Relaxed structures from a DFT study of interstitial H in amorphous In-Ga-Zn oxide (In:Ga:Zn = 3:1:1)

They can include metastable forms and reference structures, such as a clean host or a free molecule. Learned potentials proposed many of the starting structures, and made any amorphous part.

A periodic cell (Ga14HIn42O98Zn14, charge +1), relaxed in r2SCAN:
169
Lattice="12.9117 0 0 0 12.9117 0 0 0 12.9117" pbc="T T T"
O 0.666 3.395 0.048
O 2.45 5.432 0.042
O 10.661 3.067 0.158
O 12.279 5.95 0.254
O 10.079 7.925 0.29
O 2.133 8.244 0.471
In 12.151 1.72 0.632
O 10.931 12.741 0.692
O 8.991 5.596 0.799
O 4.885 8.781 0.841
In 6.083 11.259 0.832
O 8.039 12.391 0.751
Zn 8.575 9.046 0.981
In 3.7 6.892 1.108
O 0.865 0.497 1.193
O 3.861 11.448 1.185
In 7.14 1.391 1.325
O 12.063 9.544 1.273
In 3.912 0.706 1.444
In 0.885 5.189 1.474
Ga 7.152 6.003 1.468
In 12.785 11.559 1.463
O 3.109 2.747 1.745
In 9.271 3.668 1.663
In 10.893 6.453 1.687
O 5.318 5.693 1.788
Zn 0.852 8.587 1.877
O 5.789 0.179 2.307
O 7.385 7.677 2.418
O 9.296 10.212 2.365
In 9.568 12.413 2.37
O 8.973 1.657 2.513
O 10.892 4.561 2.573
O 5.906 2.864 2.697
O 0.16 6.954 2.694
O 7.797 4.757 2.8
O 2.814 5.878 2.831
In 4.147 4.204 2.937
In 5.561 8.726 2.876
O 1.116 10.387 2.851
O 6.46 10.573 2.906
Zn 10.999 9.619 3.044
Zn 2.986 11.069 2.964
O 12.28 1.786 3.123
In 1.562 2.022 3.151
O 11.434 11.705 3.191
O 2.904 0.183 3.27
H 5.657 2.121 3.268
O 0.851 4.099 3.316
O 3.614 9.225 3.333
O 10.156 7.453 3.365
Zn 8.126 10.279 3.926
Zn 6.262 12.286 3.979
In 11.806 3.685 4.151
Ga 6.852 4.093 4.204
In 1.329 6.083 4.332
In 8.302 7.275 4.297
O 8.309 12.23 4.29
Zn 9.132 2.066 4.398
O 3.279 2.763 4.502
In 12.182 0.123 4.586
O 11.789 9.023 4.734
O 5.177 4.668 4.784
Ga 11.287 7.287 4.844
O 7.278 2.431 4.934
In 0.711 9.93 4.888
O 5.649 8.226 5.016
O 1.134 0.956 5.139
O 12.186 5.743 5.094
In 3.323 0.721 5.341
O 9.941 3.619 5.304
O 7.55 5.646 5.331
O 10.435 0.941 5.434
O 1.705 7.922 5.407
In 3.658 8.808 5.37
O 8.209 9.09 5.427
O 5.086 12.556 5.41
O 2.558 10.659 5.547
Zn 5.681 6.38 5.761
O 12.72 11.523 5.962
O 12.42 3.062 6.179
In 3.529 4 6.248
O 9.936 7.183 6.159
In 9.183 12.428 6.239
O 1.664 5.073 6.279
O 3.918 6.22 6.63
Ga 0.818 1.94 6.679
Ga 7.017 2.138 6.704
In 9.085 5.072 6.66
Zn 6.592 9.069 6.833
Ga 9.585 8.904 6.925
O 10.059 10.737 6.88
Zn 10.563 2.445 6.958
In 12.62 5.034 7.038
O 2.599 2.133 7.091
O 7.579 0.37 7.239
O 5.32 1.741 7.278
In 2.146 7.089 7.435
Ga 2.506 10.669 7.411
In 5.454 12.446 7.467
O 7.978 3.406 7.564
O 6.093 7.226 7.602
O 3.377 9.008 7.572
O 3.268 12.331 7.636
O 10.831 4.374 7.843
O 0.117 6.9 7.848
In 11.971 10.893 7.793
O 5.866 10.483 7.937
O 4.566 4.171 8.109
O 8.249 9.047 8.192
O 10.053 1.075 8.291
O 0.297 1.23 8.315
Ga 4.79 6.009 8.422
O 0.996 10.241 8.36
O 11.007 8.953 8.518
O 8.739 5.779 8.614
In 2.254 0.796 8.869
Ga 5.029 2.593 8.914
In 7.406 7.36 9.215
In 8.084 0.704 9.346
Zn 7.402 4.266 9.273
O 3.293 6.816 9.264
Ga 10.141 4.732 9.526
Zn 4.031 8.695 9.467
O 5.955 12.775 9.581
In 12.18 7.434 9.654
O 11.902 11.74 9.692
In 11.609 1.006 9.778
O 6.117 5.679 9.787
O 3.741 1.794 9.905
O 6.677 2.473 9.865
In 9.573 9.77 9.87
In 6.384 10.727 10.042
O 8.374 11.541 10.18
O 5.847 8.714 10.32
O 11.175 3.268 10.395
O 0.694 5.999 10.508
In 0.809 10.589 10.469
O 2.194 12.365 10.48
O 10.873 6.066 10.602
O 8.668 8.06 10.686
O 8.773 4.342 10.826
O 2.595 9.23 10.767
O 9.427 1.089 10.995
In 4.416 0.182 11.134
O 12.554 8.858 11.141
In 2.254 7.056 11.345
O 12.757 1.01 11.547
In 12.385 4.611 11.594
Zn 5.379 5.535 11.595
Ga 9.491 2.832 11.671
O 4.981 11.127 11.703
Zn 6.235 2.679 11.807
In 9.076 6.444 11.847
O 10.252 10.344 11.789
O 4.704 3.804 11.884
O 4.319 7.107 11.914
In 9.459 12.195 12.11
Ga 1.366 0.133 12.152
Ga 5.957 8.289 12.22
O 2.932 1.117 12.465
O 6.905 6.65 12.535
Ga 11.367 9.098 12.54
In 2.825 3.314 12.609
O 1.146 11.172 12.566
O 5.61 1.01 12.711
In 3.17 10.019 12.695
O 7.17 9.682 12.766
O 7.914 2.817 12.91

A periodic cell (Ga14HIn42O98Zn14, charge +1), relaxed in HSE06:
169
Lattice="12.9117 0 0 0 12.9117 0 0 0 12.9117" pbc="T T T"
O 7.901 2.821 0.008
O 0.67 3.4 0.007
O 2.438 5.437 0.063
O 10.632 3.025 0.18
O 12.241 5.903 0.272
O 10.091 7.925 0.289
O 2.145 8.251 0.473
In 12.151 1.716 0.553
O 8.038 12.391 0.744
O 10.923 12.734 0.672
O 8.984 5.596 0.8
In 6.082 11.263 0.832
O 4.876 8.756 0.855
Zn 8.59 9.056 0.972
In 3.697 6.881 1.11
O 0.83 0.514 1.172
O 3.865 11.453 1.168
In 7.141 1.387 1.32
O 12.068 9.572 1.251
In 3.917 0.717 1.434
In 0.873 5.194 1.464
Ga 7.135 6.002 1.475
In 12.778 11.579 1.455
O 3.106 2.751 1.749
In 9.256 3.663 1.664
In 10.868 6.429 1.691
O 5.303 5.668 1.76
Zn 0.846 8.6 1.865
O 5.787 0.181 2.293
O 9.303 10.22 2.361
In 9.571 12.421 2.352
O 8.962 1.647 2.518
O 7.351 7.658 2.457
O 10.854 4.551 2.599
O 5.897 2.857 2.705
O 0.176 6.95 2.672
O 7.78 4.741 2.788
In 4.149 4.209 2.936
O 2.838 5.888 2.852
In 5.549 8.739 2.885
O 1.1 10.406 2.853
O 6.448 10.574 2.9
Zn 2.971 11.088 2.94
Zn 11.017 9.649 3.025
O 2.899 0.213 3.247
O 12.305 1.792 3.189
In 1.555 2.039 3.152
O 11.433 11.743 3.18
H 5.655 2.116 3.273
O 0.841 4.114 3.288
O 3.622 9.268 3.345
O 10.146 7.433 3.361
Zn 8.119 10.27 3.906
Zn 6.247 12.287 3.972
In 11.815 3.691 4.153
Ga 6.85 4.091 4.205
In 1.333 6.092 4.316
In 8.307 7.268 4.301
O 8.298 12.215 4.281
Zn 9.144 2.064 4.405
O 3.262 2.789 4.498
In 12.181 0.132 4.604
O 11.814 9.013 4.687
O 5.181 4.668 4.778
Ga 11.283 7.292 4.83
O 7.293 2.443 4.944
In 0.704 9.947 4.887
O 5.608 8.231 5.027
O 12.195 5.758 5.083
O 1.148 0.936 5.158
In 3.332 0.761 5.307
O 9.963 3.612 5.321
O 7.565 5.645 5.33
O 1.713 7.917 5.405
In 3.636 8.831 5.364
O 8.198 9.077 5.414
O 5.069 12.583 5.41
O 10.422 0.916 5.455
O 2.53 10.652 5.575
Zn 5.672 6.382 5.76
O 12.678 11.506 5.961
O 12.445 3.069 6.186
In 3.525 4.01 6.25
O 9.948 7.196 6.154
In 9.168 12.389 6.202
O 1.661 5.075 6.256
O 3.919 6.186 6.649
Ga 0.846 1.948 6.678
Ga 7.045 2.128 6.71
In 9.087 5.058 6.665
Zn 6.575 9.052 6.84
Ga 9.568 8.898 6.922
O 10.048 10.725 6.884
Zn 10.58 2.448 6.968
In 12.623 5.049 7.018
O 2.634 2.115 7.07
O 7.617 0.365 7.242
O 5.357 1.725 7.288
In 2.161 7.081 7.426
Ga 2.504 10.652 7.434
In 5.451 12.451 7.466
O 7.989 3.405 7.565
O 6.084 7.212 7.613
O 3.376 8.995 7.572
O 3.29 12.289 7.693
O 10.848 4.4 7.846
In 11.962 10.876 7.802
O 0.15 6.877 7.877
O 5.891 10.502 7.925
O 4.567 4.149 8.107
O 8.245 9.015 8.194
O 10.077 1.122 8.341
O 0.343 1.267 8.327
Ga 4.784 5.985 8.429
O 0.987 10.235 8.369
O 10.995 8.96 8.537
O 8.74 5.768 8.611
In 2.277 0.779 8.864
Ga 5.043 2.578 8.911
In 7.398 7.336 9.213
In 8.098 0.691 9.347
Zn 7.416 4.256 9.28
O 3.294 6.806 9.261
Ga 10.156 4.743 9.53
Zn 4.029 8.673 9.479
O 5.969 12.774 9.578
In 12.19 7.451 9.654
O 11.94 11.76 9.671
In 11.646 1.007 9.756
O 6.116 5.667 9.787
O 3.759 1.768 9.894
O 6.681 2.47 9.868
In 9.539 9.738 9.875
In 6.373 10.734 10.027
O 8.368 11.521 10.173
O 5.847 8.727 10.332
O 11.189 3.295 10.419
O 0.698 6.044 10.544
In 0.814 10.6 10.469
O 2.197 12.368 10.483
O 10.877 6.091 10.591
O 8.644 8.033 10.687
O 8.79 4.348 10.831
O 2.599 9.234 10.781
O 9.391 1.085 11.012
In 4.427 0.182 11.137
O 12.545 8.88 11.131
In 2.263 7.074 11.358
O 12.768 1.002 11.52
In 12.405 4.636 11.575
Zn 5.374 5.536 11.597
Ga 9.483 2.829 11.675
O 4.994 11.139 11.702
Zn 6.22 2.681 11.809
O 10.229 10.339 11.775
O 4.683 3.805 11.882
In 9.082 6.439 11.854
O 4.312 7.105 11.917
Ga 1.379 0.132 12.142
In 9.45 12.191 12.102
Ga 5.956 8.286 12.23
O 2.935 1.12 12.468
O 6.902 6.652 12.548
Ga 11.361 9.111 12.529
In 2.822 3.32 12.624
O 1.152 11.181 12.565
O 5.603 1.014 12.715
In 3.173 10.02 12.696
O 7.153 9.676 12.799

A periodic cell (Ga14In42O98Zn14), relaxed in r2SCAN:
168
Lattice="12.9117 0 0 0 12.9117 0 0 0 12.9117" pbc="T T T"
O 7.923 2.82 0.017
O 0.662 3.407 0.038
O 2.456 5.441 0.027
O 10.663 3.097 0.161
O 12.288 5.963 0.258
O 10.08 7.938 0.293
O 2.132 8.257 0.471
In 12.136 1.731 0.624
O 10.923 12.757 0.695
O 8.989 5.613 0.808
O 4.885 8.813 0.83
O 8.025 12.454 0.773
In 6.092 11.285 0.857
Zn 8.562 9.039 1.015
In 3.693 6.91 1.111
O 0.847 0.516 1.202
O 3.835 11.471 1.166
O 12.059 9.557 1.278
In 7.052 1.497 1.445
In 3.936 0.749 1.465
In 0.899 5.191 1.471
Ga 7.164 6.028 1.493
In 12.77 11.575 1.466
O 3.055 2.749 1.726
In 9.265 3.693 1.678
In 10.909 6.471 1.694
O 5.336 5.836 1.879
Zn 0.851 8.604 1.877
O 5.781 0.098 2.279
O 7.436 7.724 2.395
O 9.296 10.234 2.367
In 9.544 12.442 2.369
O 8.976 1.692 2.533
O 5.902 2.954 2.539
O 10.898 4.578 2.574
O 0.176 6.964 2.691
O 2.807 5.834 2.803
In 4.171 4.158 2.893
O 7.853 4.842 2.889
In 5.565 8.698 2.869
O 1.116 10.405 2.851
O 6.452 10.55 2.933
Zn 2.996 11.071 2.937
O 12.258 1.792 3.136
In 1.535 2.022 3.136
Zn 10.994 9.643 3.054
O 11.421 11.725 3.194
O 2.898 0.19 3.26
O 0.831 4.102 3.311
O 3.611 9.218 3.323
O 10.175 7.468 3.376
Zn 8.12 10.265 3.929
Ga 6.736 3.865 3.984
Zn 6.258 12.306 3.982
In 11.805 3.698 4.157
In 1.345 6.071 4.324
In 8.312 7.226 4.275
O 8.302 12.224 4.293
Zn 9.17 2.081 4.416
O 3.223 2.79 4.485
In 12.182 0.124 4.596
O 11.814 9.038 4.724
O 5.205 4.606 4.777
O 7.309 2.364 4.921
Ga 11.306 7.305 4.858
In 0.734 9.937 4.888
O 5.649 8.206 5.008
O 1.134 0.955 5.136
O 12.205 5.755 5.09
In 3.353 0.773 5.293
O 9.966 3.625 5.326
O 7.559 5.719 5.408
O 1.72 7.912 5.4
In 3.672 8.799 5.365
O 8.224 9.065 5.421
O 5.073 12.555 5.415
O 10.444 0.936 5.46
O 2.575 10.645 5.565
Zn 5.716 6.335 5.738
O 12.733 11.522 5.966
O 12.439 3.072 6.189
In 3.552 4.006 6.228
O 10.004 7.197 6.2
In 9.172 12.422 6.231
O 1.675 5.078 6.292
O 3.945 6.214 6.605
Ga 0.839 1.944 6.675
Ga 7.026 2.147 6.69
In 9.07 5.077 6.661
Zn 6.6 9.058 6.817
Ga 9.587 8.905 6.916
O 10.066 10.739 6.875
Zn 10.576 2.457 6.974
In 12.62 5.048 7.038
O 2.627 2.114 7.077
O 7.585 0.374 7.246
O 5.333 1.751 7.279
In 2.162 7.075 7.425
Ga 2.521 10.653 7.428
In 5.455 12.454 7.468
O 7.991 3.394 7.576
O 6.075 7.254 7.625
O 3.389 8.991 7.577
O 3.291 12.295 7.7
O 10.832 4.39 7.846
In 11.978 10.892 7.793
O 0.131 6.909 7.853
O 5.893 10.49 7.924
O 4.562 4.174 8.11
O 8.262 9.051 8.193
O 10.062 1.095 8.307
O 0.315 1.252 8.32
Ga 4.801 6.012 8.412
O 1 10.229 8.365
O 11.018 8.973 8.539
O 8.737 5.778 8.629
In 2.266 0.788 8.87
Ga 5.037 2.599 8.916
In 7.409 7.368 9.216
In 8.087 0.723 9.348
Zn 7.409 4.268 9.281
O 3.3 6.805 9.259
Ga 10.145 4.737 9.533
Zn 4.041 8.683 9.471
O 5.957 12.792 9.582
In 12.184 7.449 9.656
O 11.92 11.759 9.682
In 11.616 1.022 9.783
O 6.121 5.681 9.788
O 3.743 1.806 9.908
O 6.675 2.486 9.884
In 9.571 9.785 9.874
In 6.379 10.743 10.036
O 8.37 11.554 10.182
O 5.851 8.727 10.328
O 11.186 3.281 10.393
O 0.692 6.012 10.511
In 0.806 10.601 10.472
O 2.187 12.371 10.492
O 10.872 6.081 10.605
O 8.666 8.073 10.691
O 8.779 4.35 10.837
O 2.599 9.235 10.765
O 9.428 1.1 11.002
In 4.424 0.201 11.152
O 12.553 8.87 11.152
In 2.257 7.063 11.345
O 12.757 1.021 11.551
In 12.378 4.623 11.598
Zn 5.383 5.553 11.593
Ga 9.468 2.835 11.697
O 4.989 11.143 11.7
Zn 6.244 2.694 11.841
O 10.26 10.377 11.784
O 4.71 3.825 11.902
In 9.074 6.456 11.852
O 4.322 7.121 11.916
In 9.419 12.21 12.132
Ga 1.366 0.141 12.161
Ga 5.967 8.312 12.229
O 2.926 1.126 12.467
O 6.906 6.665 12.542
Ga 11.357 9.121 12.543
In 2.82 3.317 12.59
O 1.129 11.182 12.572
O 5.595 1.04 12.732
In 3.178 10.033 12.689
O 7.182 9.708 12.776

A periodic cell (Ga14In42O98Zn14), relaxed in HSE06:
168
Lattice="12.9117 0 0 0 12.9117 0 0 0 12.9117" pbc="T T T"
O 7.904 2.828 0.021
O 2.441 5.448 0.046
O 10.632 3.055 0.176
O 12.246 5.918 0.276
O 10.089 7.938 0.3
In 12.137 1.729 0.532
O 2.146 8.264 0.476
O 10.92 12.753 0.671
O 8.982 5.613 0.822
O 8.034 12.449 0.76
O 4.877 8.777 0.851
In 6.096 11.285 0.855
Zn 8.564 9.028 1.035
In 3.694 6.896 1.111
O 3.841 11.474 1.146
O 0.811 0.542 1.185
O 12.065 9.588 1.258
In 7.056 1.485 1.425
In 3.954 0.772 1.458
In 0.884 5.201 1.461
Ga 7.145 6.006 1.508
In 12.767 11.6 1.459
O 3.033 2.756 1.724
In 9.258 3.681 1.68
In 10.885 6.45 1.706
O 5.314 5.769 1.828
Zn 0.846 8.619 1.866
O 5.788 0.083 2.252
In 9.55 12.45 2.348
O 7.399 7.693 2.434
O 9.304 10.24 2.373
O 8.963 1.68 2.534
O 5.834 2.873 2.539
O 10.86 4.572 2.604
O 0.187 6.963 2.668
O 2.823 5.852 2.824
In 4.151 4.162 2.887
O 7.804 4.76 2.857
In 5.554 8.722 2.883
O 1.103 10.428 2.853
O 6.449 10.554 2.931
Zn 2.984 11.094 2.908
Zn 11.017 9.675 3.034
In 1.518 2.036 3.129
O 2.898 0.223 3.231
O 12.277 1.8 3.209
O 11.421 11.765 3.181
O 0.818 4.121 3.281
O 3.621 9.267 3.342
O 10.165 7.456 3.377
Ga 6.695 3.781 3.945
Zn 8.116 10.279 3.919
Zn 6.246 12.32 3.975
In 11.813 3.707 4.162
In 1.344 6.084 4.309
In 8.318 7.269 4.299
O 8.296 12.226 4.286
Zn 9.184 2.074 4.42
O 3.196 2.819 4.479
In 12.181 0.133 4.616
O 11.847 9.034 4.674
O 5.218 4.582 4.763
Ga 11.305 7.32 4.849
O 7.318 2.341 4.925
In 0.734 9.959 4.888
O 5.614 8.206 5.014
O 12.212 5.775 5.083
O 1.15 0.933 5.15
In 3.359 0.813 5.251
O 9.983 3.617 5.339
O 7.588 5.768 5.415
O 1.733 7.906 5.399
In 3.655 8.818 5.363
O 8.211 9.09 5.428
O 5.057 12.589 5.414
O 10.436 0.916 5.483
O 2.552 10.638 5.599
Zn 5.722 6.324 5.728
O 12.694 11.508 5.968
O 12.466 3.083 6.198
In 3.55 4.016 6.226
O 10.021 7.236 6.199
In 9.161 12.395 6.205
O 1.676 5.086 6.272
O 3.957 6.178 6.612
Ga 0.869 1.953 6.668
Ga 7.048 2.132 6.695
In 9.066 5.067 6.659
Zn 6.582 9.042 6.832
Ga 9.574 8.916 6.924
O 10.06 10.741 6.892
Zn 10.592 2.466 6.981
In 12.623 5.066 7.021
O 2.662 2.095 7.053
O 7.621 0.368 7.256
O 5.366 1.732 7.291
In 2.18 7.061 7.413
Ga 2.521 10.631 7.457
In 5.449 12.458 7.467
O 7.989 3.401 7.563
O 6.066 7.246 7.641
O 3.389 8.974 7.58
O 10.845 4.42 7.843
In 11.974 10.884 7.808
O 3.316 12.246 7.766
O 0.164 6.889 7.883
O 5.914 10.509 7.915
O 4.563 4.152 8.106
O 8.261 9.025 8.207
O 0.361 1.284 8.325
O 10.084 1.145 8.354
Ga 4.801 5.989 8.413
O 0.993 10.225 8.382
O 8.738 5.767 8.623
O 11.012 8.988 8.566
In 2.288 0.771 8.863
Ga 5.048 2.585 8.914
In 7.405 7.343 9.216
Zn 7.424 4.259 9.282
O 3.303 6.791 9.251
In 8.098 0.708 9.353
Ga 10.162 4.752 9.534
Zn 4.044 8.655 9.483
O 5.971 12.791 9.581
In 12.195 7.471 9.657
O 11.963 11.788 9.666
In 11.655 1.033 9.758
O 6.122 5.668 9.786
O 3.759 1.777 9.896
O 6.681 2.484 9.882
In 9.536 9.75 9.886
In 6.369 10.748 10.022
O 8.363 11.534 10.181
O 5.854 8.739 10.345
O 11.207 3.311 10.407
O 0.697 6.061 10.545
In 0.812 10.613 10.479
O 2.195 12.374 10.497
O 10.876 6.108 10.593
O 8.643 8.042 10.698
O 8.799 4.358 10.841
O 2.606 9.239 10.782
O 9.393 1.099 11.016
O 12.548 8.891 11.149
In 4.432 0.197 11.155
In 2.266 7.082 11.36
O 12.777 1.016 11.519
In 12.397 4.654 11.575
Zn 5.378 5.553 11.593
Ga 9.45 2.833 11.701
O 5.006 11.153 11.7
Zn 6.223 2.698 11.835
O 10.243 10.372 11.77
O 4.68 3.824 11.887
In 9.08 6.449 11.868
O 4.314 7.119 11.917
In 9.419 12.207 12.12
Ga 1.383 0.142 12.153
Ga 5.971 8.303 12.242
O 2.933 1.13 12.473
Ga 11.35 9.132 12.538
In 2.811 3.324 12.6
O 6.903 6.658 12.558
O 1.135 11.197 12.574
O 5.589 1.046 12.729
In 3.186 10.03 12.692
O 7.166 9.692 12.82
O 0.662 3.416 12.903

A periodic cell (Ga14HIn42O98Zn14, charge +1), relaxed in r2SCAN:
169
Lattice="12.9117 0 0 0 12.9117 0 0 0 12.9117" pbc="T T T"
O 0.655 3.414 0.041
O 2.437 5.441 0.021
O 10.679 3.097 0.164
O 12.286 5.949 0.313
O 10.133 7.892 0.28
O 2.144 8.254 0.499
In 12.166 1.74 0.612
Zn 8.787 9.357 0.59
O 8.113 12.367 0.72
O 10.985 12.747 0.672
In 6.07 11.296 0.813
O 8.957 5.604 0.874
O 4.891 8.767 0.854
H 5.52 3.337 1.125
In 3.698 6.877 1.11
O 3.869 11.514 1.148
O 0.865 0.528 1.228
In 7.188 1.349 1.312
O 12.108 9.541 1.29
In 4.049 0.878 1.496
In 0.912 5.185 1.508
Ga 7.108 5.967 1.524
In 12.802 11.572 1.482
In 9.26 3.646 1.655
O 5.264 5.613 1.73
In 10.88 6.45 1.728
O 2.929 2.828 1.775
O 5.563 2.752 1.906
Zn 0.892 8.6 1.932
O 5.863 0.102 2.276
O 9.325 10.207 2.275
In 9.598 12.41 2.343
O 8.998 1.635 2.506
O 10.801 4.582 2.65
O 7.238 7.516 2.609
O 7.624 4.515 2.718
O 0.159 6.978 2.738
O 2.799 5.867 2.839
In 5.544 8.728 2.902
O 1.137 10.431 2.879
O 6.472 10.546 2.88
Zn 3.007 11.148 2.909
In 4.142 4.163 2.967
Zn 10.996 9.594 3.027
O 12.238 1.797 3.146
In 1.513 2.01 3.145
O 11.439 11.703 3.199
O 2.971 0.247 3.255
O 0.807 4.115 3.356
O 10.17 7.495 3.389
O 3.62 9.311 3.352
Zn 8.145 10.259 3.826
Zn 6.25 12.261 3.973
In 11.783 3.696 4.178
O 8.311 12.209 4.242
Ga 6.938 4.19 4.346
Zn 9.108 2.062 4.386
In 1.325 6.095 4.354
In 8.332 7.373 4.366
O 3.289 2.799 4.527
In 12.155 0.142 4.596
O 5.21 4.68 4.76
O 11.79 9.058 4.751
O 7.221 2.434 4.86
Ga 11.308 7.317 4.867
In 0.693 9.991 4.913
O 1.143 0.947 5.119
O 12.169 5.756 5.133
O 5.621 8.294 5.097
In 3.373 0.764 5.317
O 9.91 3.609 5.33
O 7.59 5.691 5.341
O 10.395 0.939 5.437
O 1.721 7.945 5.418
In 3.638 8.908 5.385
O 8.229 9.187 5.442
O 5.08 12.505 5.42
O 2.515 10.717 5.614
Zn 5.653 6.427 5.762
O 12.665 11.563 5.998
O 12.414 3.046 6.203
O 9.927 7.225 6.167
In 9.151 12.379 6.17
In 3.524 4.005 6.275
O 1.661 5.079 6.294
Ga 0.814 1.904 6.675
Ga 7.005 2.124 6.65
In 9.11 5.093 6.686
O 3.927 6.181 6.653
Zn 6.582 9.068 6.86
Zn 10.553 2.436 6.958
Ga 9.587 8.936 6.962
O 10.038 10.769 6.967
O 2.593 2.118 7.095
In 12.632 5.029 7.062
O 7.595 0.377 7.203
O 5.312 1.718 7.243
In 2.163 7.097 7.433
O 7.904 3.45 7.496
Ga 2.498 10.694 7.475
In 5.468 12.42 7.482
O 6.103 7.19 7.621
O 3.354 9.023 7.602
O 3.307 12.317 7.738
O 10.835 4.391 7.862
O 0.13 6.907 7.854
In 11.949 10.963 7.854
O 5.872 10.465 7.979
O 4.567 4.148 8.13
O 8.246 9.027 8.221
O 10.068 1.117 8.316
O 0.301 1.181 8.315
Ga 4.799 5.987 8.449
O 0.971 10.316 8.412
O 11.008 8.967 8.549
O 8.741 5.78 8.633
In 2.268 0.817 8.895
Ga 5.058 2.558 8.887
In 7.395 7.351 9.249
In 8.117 0.683 9.322
Zn 7.411 4.265 9.26
O 3.301 6.814 9.267
Zn 4.038 8.702 9.483
Ga 10.154 4.756 9.55
O 6.008 12.765 9.581
In 12.188 7.446 9.654
In 11.621 1.041 9.804
O 6.712 2.462 9.825
O 6.115 5.65 9.825
O 11.829 11.743 9.789
O 3.778 1.801 9.923
In 9.584 9.75 9.916
In 6.411 10.71 10.083
O 8.424 11.531 10.193
O 5.852 8.685 10.321
O 11.193 3.294 10.409
O 0.688 6.03 10.525
In 0.826 10.627 10.512
O 2.211 12.401 10.525
O 10.875 6.091 10.63
O 8.66 8.05 10.728
O 8.782 4.359 10.839
O 2.588 9.225 10.782
O 9.478 1.104 10.974
In 4.409 0.141 11.131
O 12.546 8.901 11.122
In 2.275 7.062 11.34
O 12.814 1.034 11.551
In 12.388 4.647 11.622
Ga 9.51 2.843 11.669
Zn 5.411 5.493 11.653
O 4.931 11.075 11.652
Zn 6.275 2.564 11.753
In 9.06 6.428 11.9
O 4.334 7.076 11.918
O 10.129 10.252 11.964
O 4.803 3.754 12.09
In 9.533 12.23 12.077
Ga 1.418 0.167 12.214
Ga 5.95 8.273 12.23
O 2.995 1.154 12.513
O 5.722 0.858 12.624
In 2.817 3.331 12.618
O 6.907 6.652 12.58
Ga 11.442 9.053 12.565
O 1.157 11.198 12.596
O 7.125 9.737 12.679
In 3.187 10.026 12.715
O 7.955 2.771 12.871
